Relaxed structures from a DFT study of CHCHCHC adsorbed on Si-terminated CoSi2(111)

They can include metastable forms and reference structures, such as a clean host or a free molecule. Learned potentials proposed many of the starting structures, and made any amorphous part.

A slab (C4Co36H3Si72), relaxed in rev-vdW-DF2 with the first 54 atoms held:
115
Lattice="11.3475 0 0 -5.6737 9.8272 0 0 0 27.5" pbc="T T F"
Si 0 2.184 6
Si 3.783 2.184 6
Si 7.565 2.184 6
Si -1.891 5.46 6
Si 1.891 5.46 6
Si 5.674 5.46 6
Si -3.782 8.735 6
Si 0 8.735 6
Si 3.783 8.735 6
Co 1.891 1.092 6.772
Co 5.674 1.092 6.772
Co 9.456 1.092 6.772
Co 0 4.368 6.772
Co 3.783 4.368 6.772
Co 7.565 4.368 6.772
Co -1.891 7.643 6.772
Co 1.891 7.643 6.772
Co 5.674 7.643 6.772
Si 0 0 7.544
Si 3.783 0 7.544
Si 7.565 0 7.544
Si -1.891 3.276 7.544
Si 1.891 3.276 7.544
Si 5.674 3.276 7.544
Si -3.783 6.552 7.544
Si 0 6.552 7.544
Si 3.783 6.552 7.544
Si 1.891 1.092 9.088
Si 5.674 1.092 9.088
Si 9.456 1.092 9.088
Si 0 4.368 9.088
Si 3.783 4.368 9.088
Si 7.565 4.368 9.088
Si -1.891 7.643 9.088
Si 1.891 7.643 9.088
Si 5.674 7.643 9.088
Co 0 0 9.861
Co 3.783 0 9.861
Co 7.565 0 9.861
Co -1.891 3.276 9.861
Co 1.891 3.276 9.861
Co 5.674 3.276 9.861
Co -3.783 6.552 9.861
Co 0 6.552 9.861
Co 3.783 6.552 9.861
Si 0 2.184 10.633
Si 3.783 2.184 10.633
Si 7.565 2.184 10.633
Si -1.891 5.46 10.633
Si 1.891 5.46 10.633
Si 5.674 5.46 10.633
Si -3.782 8.735 10.633
Si 0 8.735 10.633
Si 3.783 8.735 10.633
Si -1.861 3.254 12.188
Si 1.915 3.259 12.188
Si 5.68 3.277 12.194
Si 0.025 6.537 12.183
Si 3.815 6.537 12.19
Si -3.756 6.552 12.181
Si -5.642 9.809 12.182
Si -1.88 9.814 12.195
Si 1.921 9.802 12.188
Co 7.575 2.169 12.911
Co -1.866 5.442 12.932
Co 1.912 5.445 12.929
Co 0.023 8.722 12.929
Co 3.819 8.714 12.947
Co 0.036 2.158 12.952
Co 3.788 2.174 12.957
Co 5.704 5.467 12.957
Co -3.769 8.733 12.979
Si 5.682 1.08 13.7
Si 9.468 1.082 13.666
Si 0.027 4.349 13.704
Si 3.805 4.365 13.714
Si 7.585 4.354 13.685
Si -1.874 7.63 13.693
Si 1.909 7.63 13.698
Si 1.912 1.083 13.78
Si 5.697 7.643 13.776
Si 7.553 2.175 15.212
Si -1.838 5.428 15.225
Si 1.909 5.455 15.234
Si 0.021 8.72 15.233
Si 0.012 2.156 15.252
Si 3.774 2.175 15.279
Si 5.71 5.506 15.267
Si -3.768 8.746 15.285
Si 3.782 8.702 15.251
Co 9.424 1.083 15.94
Co 5.681 1.083 16.005
Co 0.026 4.335 16.02
Co 7.574 4.347 15.982
Co 3.832 4.387 16.017
Co -1.881 7.614 15.983
Co 1.896 7.632 16.005
Co 1.905 1.099 16.161
Co 5.696 7.706 16.205
Si 9.45 3.257 16.627
Si 11.22 0.042 16.738
Si 1.946 3.343 16.682
Si 5.692 3.26 16.666
Si 0.015 6.535 16.68
Si 3.745 6.548 16.693
Si -1.829 9.796 16.656
Si 1.883 9.822 16.674
Si -3.69 6.411 16.771
C 6.71 7.627 17.79
C 0.786 0.726 18.178
H 0.534 1.732 18.527
C -4.169 8.301 18.904
C -4.323 9.679 19.122
H -3.552 7.747 19.621
H 1.716 0.262 20.071

A slab (C4Co36H3Si72), relaxed in rev-vdW-DF2 with the first 54 atoms held:
115
Lattice="11.3475 0 0 -5.6737 9.8272 0 0 0 27.5" pbc="T T F"
Si 0 2.184 6
Si 3.783 2.184 6
Si 7.565 2.184 6
Si -1.891 5.46 6
Si 1.891 5.46 6
Si 5.674 5.46 6
Si -3.782 8.735 6
Si 0 8.735 6
Si 3.783 8.735 6
Co 1.891 1.092 6.772
Co 5.674 1.092 6.772
Co 9.456 1.092 6.772
Co 0 4.368 6.772
Co 3.783 4.368 6.772
Co 7.565 4.368 6.772
Co -1.891 7.643 6.772
Co 1.891 7.643 6.772
Co 5.674 7.643 6.772
Si 0 0 7.544
Si 3.783 0 7.544
Si 7.565 0 7.544
Si -1.891 3.276 7.544
Si 1.891 3.276 7.544
Si 5.674 3.276 7.544
Si -3.783 6.552 7.544
Si 0 6.552 7.544
Si 3.783 6.552 7.544
Si 1.891 1.092 9.088
Si 5.674 1.092 9.088
Si 9.456 1.092 9.088
Si 0 4.368 9.088
Si 3.783 4.368 9.088
Si 7.565 4.368 9.088
Si -1.891 7.643 9.088
Si 1.891 7.643 9.088
Si 5.674 7.643 9.088
Co 0 0 9.861
Co 3.783 0 9.861
Co 7.565 0 9.861
Co -1.891 3.276 9.861
Co 1.891 3.276 9.861
Co 5.674 3.276 9.861
Co -3.783 6.552 9.861
Co 0 6.552 9.861
Co 3.783 6.552 9.861
Si 0 2.184 10.633
Si 3.783 2.184 10.633
Si 7.565 2.184 10.633
Si -1.891 5.46 10.633
Si 1.891 5.46 10.633
Si 5.674 5.46 10.633
Si -3.782 8.735 10.633
Si 0 8.735 10.633
Si 3.783 8.735 10.633
Si 7.571 0.021 12.181
Si 1.906 3.228 12.193
Si -1.886 3.273 12.175
Si 5.689 3.274 12.178
Si -3.767 6.551 12.181
Si 0.012 6.555 12.192
Si 3.796 6.555 12.188
Si -1.868 9.812 12.184
Si 5.665 9.813 12.182
Co 1.909 5.428 12.899
Co 5.689 5.467 12.943
Co -3.773 8.733 12.922
Co 3.822 2.149 12.962
Co -0.02 2.157 12.954
Co 7.577 2.21 12.969
Co -1.883 5.457 12.951
Co 0.025 8.749 12.963
Co 3.768 8.743 12.958
Si 1.895 1.082 13.7
Si 0.008 4.354 13.677
Si 3.799 4.352 13.686
Si 7.573 4.417 13.734
Si -1.881 7.649 13.71
Si 1.895 7.604 13.698
Si 5.675 7.659 13.704
Si 5.715 1.085 13.784
Si 9.436 1.085 13.763
Si -0.025 2.118 15.248
Si 7.587 2.323 15.205
Si 1.888 5.376 15.186
Si 5.67 5.51 15.229
Si -3.787 8.744 15.221
Si 3.799 2.115 15.257
Si -1.906 5.446 15.252
Si 0.023 8.745 15.264
Si 3.745 8.747 15.259
Co 1.889 1.076 16.012
Co 0.006 4.316 15.969
Co 3.776 4.328 15.989
Co 1.878 7.482 16.004
Co -1.869 7.659 16.013
Co 5.631 7.678 16.019
Co 5.811 1.121 16.188
Co 9.307 1.137 16.159
Co 7.529 4.448 16.164
Si 5.598 3.333 16.577
Si -0.044 6.467 16.634
Si 3.801 6.481 16.646
Si 3.778 0 16.695
Si 11.325 0.025 16.681
Si 1.887 3.257 16.67
Si -3.793 6.698 16.673
Si -1.749 3.28 16.824
Si 1.91 9.34 16.965
C 7.627 1.273 17.209
C 6.756 2.1 17.993
C 8.408 4.075 17.972
C 7.072 3.584 18.134
H -2.631 4.94 18.571
H 6.245 1.67 18.859
H 6.434 4.109 18.859

A slab (C4Co36H3Si72), relaxed in rev-vdW-DF2 with the first 54 atoms held:
115
Lattice="11.3475 0 0 -5.6737 9.8272 0 0 0 27.5" pbc="T T F"
Si 0 2.184 6
Si 3.783 2.184 6
Si 7.565 2.184 6
Si -1.891 5.46 6
Si 1.891 5.46 6
Si 5.674 5.46 6
Si -3.782 8.735 6
Si 0 8.735 6
Si 3.783 8.735 6
Co 1.891 1.092 6.772
Co 5.674 1.092 6.772
Co 9.456 1.092 6.772
Co 0 4.368 6.772
Co 3.783 4.368 6.772
Co 7.565 4.368 6.772
Co -1.891 7.643 6.772
Co 1.891 7.643 6.772
Co 5.674 7.643 6.772
Si 0 0 7.544
Si 3.783 0 7.544
Si 7.565 0 7.544
Si -1.891 3.276 7.544
Si 1.891 3.276 7.544
Si 5.674 3.276 7.544
Si -3.783 6.552 7.544
Si 0 6.552 7.544
Si 3.783 6.552 7.544
Si 1.891 1.092 9.088
Si 5.674 1.092 9.088
Si 9.456 1.092 9.088
Si 0 4.368 9.088
Si 3.783 4.368 9.088
Si 7.565 4.368 9.088
Si -1.891 7.643 9.088
Si 1.891 7.643 9.088
Si 5.674 7.643 9.088
Co 0 0 9.861
Co 3.783 0 9.861
Co 7.565 0 9.861
Co -1.891 3.276 9.861
Co 1.891 3.276 9.861
Co 5.674 3.276 9.861
Co -3.783 6.552 9.861
Co 0 6.552 9.861
Co 3.783 6.552 9.861
Si 0 2.184 10.633
Si 3.783 2.184 10.633
Si 7.565 2.184 10.633
Si -1.891 5.46 10.633
Si 1.891 5.46 10.633
Si 5.674 5.46 10.633
Si -3.782 8.735 10.633
Si 0 8.735 10.633
Si 3.783 8.735 10.633
Si 0.028 0 12.181
Si 5.706 3.25 12.188
Si -1.858 3.257 12.183
Si 1.905 3.262 12.195
Si -3.75 6.529 12.188
Si 0.026 6.533 12.188
Si 3.791 6.552 12.193
Si -1.865 9.811 12.183
Si 1.926 9.812 12.19
Co 3.808 2.169 12.93
Co 7.603 2.162 12.948
Co 5.686 5.444 12.911
Co -3.755 8.717 12.932
Co 0.024 8.72 12.929
Co 0.016 2.18 12.979
Co -1.853 5.433 12.952
Co 1.899 5.449 12.957
Co 3.815 8.742 12.957
Si 1.91 1.077 13.693
Si 5.694 1.077 13.698
Si 3.793 4.355 13.7
Si 7.58 4.357 13.667
Si -1.862 7.624 13.705
Si 1.916 7.64 13.714
Si 5.696 7.628 13.686
Si 9.481 1.09 13.776
Si 0.023 4.357 13.78
Si 3.807 2.167 15.233
Si 5.666 5.45 15.212
Si -3.726 8.703 15.225
Si 0.021 8.729 15.234
Si 7.568 2.149 15.251
Si 0.017 2.193 15.285
Si -1.876 5.431 15.252
Si 1.886 5.45 15.279
Si 3.821 8.78 15.267
Co 7.537 4.357 15.941
Co 1.904 1.061 15.983
Co 5.681 1.079 16.005
Co 3.793 4.357 16.006
Co -1.862 7.609 16.02
Co 5.686 7.622 15.982
Co 1.944 7.662 16.018
Co 9.481 1.152 16.205
Co 0.018 4.373 16.16
Si 7.562 6.531 16.627
Si 1.957 3.243 16.656
Si 5.669 3.27 16.675
Si 9.332 3.317 16.739
Si 3.805 6.535 16.666
Si 0.058 6.617 16.681
Si -1.873 9.809 16.68
Si 1.857 9.822 16.693
Si -5.577 9.687 16.77
C 10.493 1.075 17.79
C -1.099 4.002 18.176
H -1.348 5.009 18.526
C -0.382 1.75 18.903
C -0.533 3.128 19.119
H 0.233 1.193 19.62
H -0.166 3.538 20.068
